Relaxed structures: W(110) on Mo2N(001) (anti-anatase structure)

The metal film is strained to fit the substrate, and the learned potential PET-MAD placed it. DFT then relaxed the substrate's upper half and the film's two nearest planes, with the rest of the film rigid.

The substrate's slab alone (36 Mo and 18 N atoms), relaxed in r2SCAN+rVV10:
54
Lattice="4.2477 0 0 0 12.7432 0 0 0 30.3388" pbc="T T F"
N 4.247 2.123 5.5
N 4.247 6.371 5.5
N 4.247 10.618 5.5
Mo 0.012 0.001 5.77
Mo 0.012 4.249 5.77
Mo 0.012 8.496 5.77
Mo 2.123 2.125 5.861
Mo 2.123 6.373 5.861
Mo 2.123 10.621 5.861
Mo 2.127 4.246 7.546
Mo 2.127 8.494 7.546
Mo 2.127 12.741 7.546
Mo 4.241 2.123 7.66
Mo 4.241 6.371 7.66
Mo 4.241 10.619 7.66
N 4.247 -0.001 7.765
N 4.247 4.247 7.765
N 4.247 8.495 7.765
Mo 2.124 2.124 9.612
Mo 2.124 6.372 9.612
Mo 2.124 10.619 9.612
N 2.124 0 9.722
N 2.124 4.248 9.722
N 2.124 8.496 9.722
Mo 0 0 9.832
Mo 0 4.248 9.832
Mo 0 8.496 9.832
Mo 4.244 2.125 11.48
Mo 4.244 6.373 11.48
Mo 4.244 10.621 11.48
N 2.122 2.12 11.722
N 2.122 6.367 11.722
N 2.122 10.615 11.722
Mo 2.114 4.244 11.772
Mo 2.114 8.492 11.772
Mo 2.114 12.739 11.772
N 4.231 2.121 13.579
N 4.231 6.368 13.579
N 4.231 10.616 13.579
Mo 4.241 4.244 13.718
Mo 4.241 8.492 13.718
Mo 4.241 12.739 13.718
Mo 2.113 2.115 13.856
Mo 2.113 6.362 13.856
Mo 2.113 10.61 13.856
Mo 2.111 0.01 15.512
Mo 2.111 4.258 15.512
Mo 2.111 8.506 15.512
Mo 0.006 2.119 15.594
Mo 0.006 6.367 15.594
Mo 0.006 10.615 15.594
N 4.23 4.24 15.872
N 4.23 8.488 15.872
N 4.23 12.736 15.872

The strained film alone (32 W atoms), relaxed in r2SCAN+rVV10:
32
Lattice="4.2477 0 0 0 12.7432 0 0 0 30.3388" pbc="T T F"
W 1.544 0.536 18.113
W 3.668 2.129 18.113
W 1.544 3.722 18.113
W 3.668 5.315 18.113
W 1.544 6.908 18.113
W 3.668 8.501 18.113
W 1.544 10.094 18.113
W 3.668 11.687 18.113
W 3.667 0.53 20.329
W 1.544 2.123 20.329
W 3.667 3.715 20.329
W 1.544 5.308 20.329
W 3.667 6.901 20.329
W 1.544 8.494 20.329
W 3.667 10.087 20.329
W 1.544 11.68 20.329
W 1.543 0.528 22.617
W 3.667 2.121 22.617
W 1.543 3.714 22.617
W 3.667 5.307 22.617
W 1.543 6.9 22.617
W 3.667 8.493 22.617
W 1.543 10.086 22.617
W 3.667 11.679 22.617
W 3.667 0.528 24.852
W 1.543 2.121 24.852
W 3.667 3.714 24.852
W 1.543 5.307 24.852
W 3.667 6.9 24.852
W 1.543 8.493 24.852
W 3.667 10.086 24.852
W 1.543 11.679 24.852
